Relaxed point defects in TaBO4 (I41/amd)

Each is one defect in a periodic cell, named by the atoms that it adds and removes. Nearby atoms may have rearranged, and its site needn't be the most stable one. Unless it was free, the lattice is the bulk crystal's, which may come from another functional.

O in place of one Ta atom (B16O65Ta15, charge -7), loosely relaxed in r2SCAN:
96
Lattice="6.2229 -6.2229 5.4815 6.2229 6.2229 5.4815 -6.2229 -6.2229 5.4815" pbc="T T T"
O -1.115 -1.555 2.482
O 1.118 -1.555 2.482
B 0.001 -1.556 3.426
Ta 3.129 1.573 3.425
O 3.088 -2.671 3.815
O 3.085 -0.438 3.815
O 0.001 -2.671 4.369
O 0.001 -0.438 4.369
Ta -0.001 -4.663 4.798
B 3.045 -1.555 4.808
O -4.216 -4.667 5.209
O -2.008 -4.653 5.218
O 2.008 -4.652 5.217
O 4.216 -4.666 5.207
O 2.007 1.541 5.218
O 4.215 1.552 5.207
O 1.89 -1.557 5.696
O 4.074 -1.553 5.738
Ta 6.223 4.665 6.134
B -3.121 -4.658 6.166
B 3.122 -4.658 6.165
Ta -0.001 -1.557 6.198
O 6.222 -1.559 6.167
B 3.122 1.545 6.166
O 6.223 -5.889 6.634
O 0 -5.762 6.589
O 6.226 -3.703 6.593
O 0 -3.556 6.569
O 6.224 0.587 6.596
O 6.223 2.775 6.637
O -3.124 -5.773 7.114
O 3.126 -5.771 7.114
O -3.114 -3.564 7.125
O 3.114 -3.563 7.124
O 3.112 0.451 7.124
O 3.127 2.658 7.115
Ta -3.117 -7.781 7.53
Ta 3.118 -7.78 7.532
B 6.224 -4.733 7.523
Ta 3.267 -1.556 7.491
B 6.224 1.619 7.525
B 0 -4.647 7.55
O -1.127 -7.777 7.922
O 1.124 -7.778 7.921
O -1.122 -1.557 7.948
O 1.122 -1.557 7.947
O 5.004 -1.557 8.155
O 7.442 -1.557 8.153
O 5.107 -4.692 8.515
O 7.341 -4.694 8.515
O -1.133 -4.624 8.461
O 1.132 -4.623 8.461
O 5.108 1.576 8.517
O 7.34 1.578 8.517
B 0 -7.779 8.947
Ta 3.095 -4.65 8.907
B 0 -1.557 8.907
B 6.224 -1.557 8.866
Ta 3.096 1.539 8.907
Ta 9.35 1.538 8.906
O 3.134 -8.895 9.296
O 3.137 -6.662 9.297
O 3.066 -2.69 9.352
O 9.38 -2.69 9.353
O 3.064 -0.425 9.352
O 9.381 -0.425 9.353
O 0 -8.998 9.659
O 0 -6.561 9.662
O 0 -2.679 9.866
O 6.225 -2.685 9.892
O 0 -0.436 9.866
O 6.224 -0.434 9.893
Ta 0.002 -10.736 10.322
B 3.178 -7.779 10.288
Ta 0.001 -4.822 10.327
Ta 6.223 -4.672 10.282
B 3.09 -1.557 10.262
B 9.357 -1.557 10.263
O 2.008 -4.67 10.689
O 4.217 -4.683 10.699
O 2.147 -7.778 11.218
O 4.333 -7.779 11.177
O 1.999 -1.557 11.244
O 4.206 -1.558 11.223
O 8.241 -1.558 11.225
O 10.447 -1.557 11.244
B 3.102 -4.678 11.647
Ta 6.223 -1.557 11.646
O 6.223 -5.78 12.05
O 6.223 -3.574 12.072
O 3.111 -5.772 12.605
O 3.098 -3.564 12.596
Ta 2.957 -7.778 12.97
B 6.223 -4.69 13.033
O 5.091 -4.715 13.943
O 7.355 -4.715 13.943
